Relaxed crystal structures

Hf2(CN2)N2 (P-3m1), relaxed in r2SCANh:
{"group": "P-3m1", "cell": {"a": 3.512, "c": 8.028}, "sites": [["Hf", "2d", "1/3", "2/3", 0.3359], ["C", "1a", 0, 0, 0], ["N", "2c", 0, 0, 0.1522], ["N", "2d", "1/3", "2/3", 0.6057]]}

Hf8Sn(CN2)3N10 (P-3m1), relaxed in r2SCANh:
{"group": "P-3m1", "cell": {"a": 7.034, "c": 8.461}, "sites": [["Hf", "2d", "1/3", "2/3", 0.3312], ["Hf", "6i", 0.1663, 0.8337, 0.6533], ["Sn", "1a", 0, 0, 0], ["C", "3e", 0.5, 0, 0], ["N", "2c", 0, 0, 0.216], ["N", "2d", "1/3", "2/3", 0.617], ["N", "6i", 0.1715, 0.8285, 0.4019], ["N", "6i", 0.4918, 0.5082, 0.1449]]}

Hf7Ti(CN2)4N8 (P3m1), relaxed in r2SCANh:
{"group": "P3m1", "cell": {"a": 6.984, "c": 8.035}, "sites": [["Hf", "1a", 0, 0, 0], ["Hf", "3d", 0.5008, 0.4992, 0.0004], ["Hf", "3d", 0.8353, 0.1647, 0.6664], ["Ti", "1b", "1/3", "2/3", 0.7042], ["C", "1c", "2/3", "1/3", 0.3375], ["C", "3d", 0.1588, 0.8412, 0.3311], ["N", "1a", 0, 0, 0.7352], ["N", "1b", "1/3", "2/3", 0.9432], ["N", "1c", "2/3", "1/3", 0.1855], ["N", "1c", "2/3", "1/3", 0.4896], ["N", "3d", 0.1504, 0.8496, 0.4811], ["N", "3d", 0.1663, 0.8337, 0.1782], ["N", "3d", 0.4927, 0.5073, 0.7244], ["N", "3d", 0.8312, 0.1688, 0.9368]]}

Hf8Si(CN2)3N10 (P-3m1), relaxed in r2SCANh:
{"group": "P-3m1", "cell": {"a": 7.032, "c": 8.235}, "sites": [["Hf", "2d", "1/3", "2/3", 0.3365], ["Hf", "6i", 0.1664, 0.8336, 0.6588], ["Si", "1a", 0, 0, 0], ["C", "3e", 0.5, 0, 0], ["N", "2c", 0, 0, 0.1899], ["N", "2d", "1/3", "2/3", 0.6087], ["N", "6i", 0.1688, 0.8312, 0.3983], ["N", "6i", 0.4971, 0.5029, 0.1489]]}

Hf7Zr(CN2)4N8 (P3m1), relaxed in r2SCANh:
{"group": "P3m1", "cell": {"a": 7.032, "c": 8.029}, "sites": [["Hf", "1a", 0, 0, 0], ["Hf", "3d", 0.5001, 0.4999, 0.0002], ["Hf", "3d", 0.8336, 0.1664, 0.3282], ["Zr", "1b", "1/3", "2/3", 0.3294], ["C", "1c", "2/3", "1/3", 0.6643], ["C", "3d", 0.1654, 0.8346, 0.6643], ["N", "1a", 0, 0, 0.2689], ["N", "1b", "1/3", "2/3", 0.0574], ["N", "1c", "2/3", "1/3", 0.5121], ["N", "1c", "2/3", "1/3", 0.8165], ["N", "3d", 0.1644, 0.8356, 0.5121], ["N", "3d", 0.1663, 0.8337, 0.8164], ["N", "3d", 0.5005, 0.4995, 0.2699], ["N", "3d", 0.8333, 0.1667, 0.0584]]}

Hf8Ge(CN2)3N10 (P-3m1), relaxed in r2SCANh:
{"group": "P-3m1", "cell": {"a": 7.037, "c": 8.286}, "sites": [["Hf", "2d", "1/3", "2/3", 0.3358], ["Hf", "6i", 0.1666, 0.8334, 0.6574], ["Ge", "1a", 0, 0, 0], ["C", "3e", 0.5, 0, 0], ["N", "2c", 0, 0, 0.1983], ["N", "2d", "1/3", "2/3", 0.6094], ["N", "6i", 0.1693, 0.8307, 0.3991], ["N", "6i", 0.4964, 0.5036, 0.1481]]}

Hf8Si(CN2)3N10 (C2/m), no spin, relaxed in r2SCANh:
{"group": "C2/m", "cell": {"a": 12.221, "b": 7.005, "c": 8.217, "beta": 92.53}, "sites": [["Hf", "4i", 0.1627, 0, 0.3398], ["Hf", "4i", 0.3391, 0, 0.6639], ["Hf", "8j", 0.0877, 0.2485, 0.6589], ["Si", "2a", 0, 0, 0], ["C", "2b", 0, 0.5, 0], ["C", "4e", 0.25, 0.25, 0], ["N", "4i", 0.0146, 0, 0.8119], ["N", "4i", 0.1736, 0, 0.6022], ["N", "4i", 0.3307, 0, 0.3906], ["N", "4i", 0.494, 0, 0.1486], ["N", "8j", 0.0811, 0.2518, 0.398], ["N", "8j", 0.2348, 0.25, 0.1466]]}
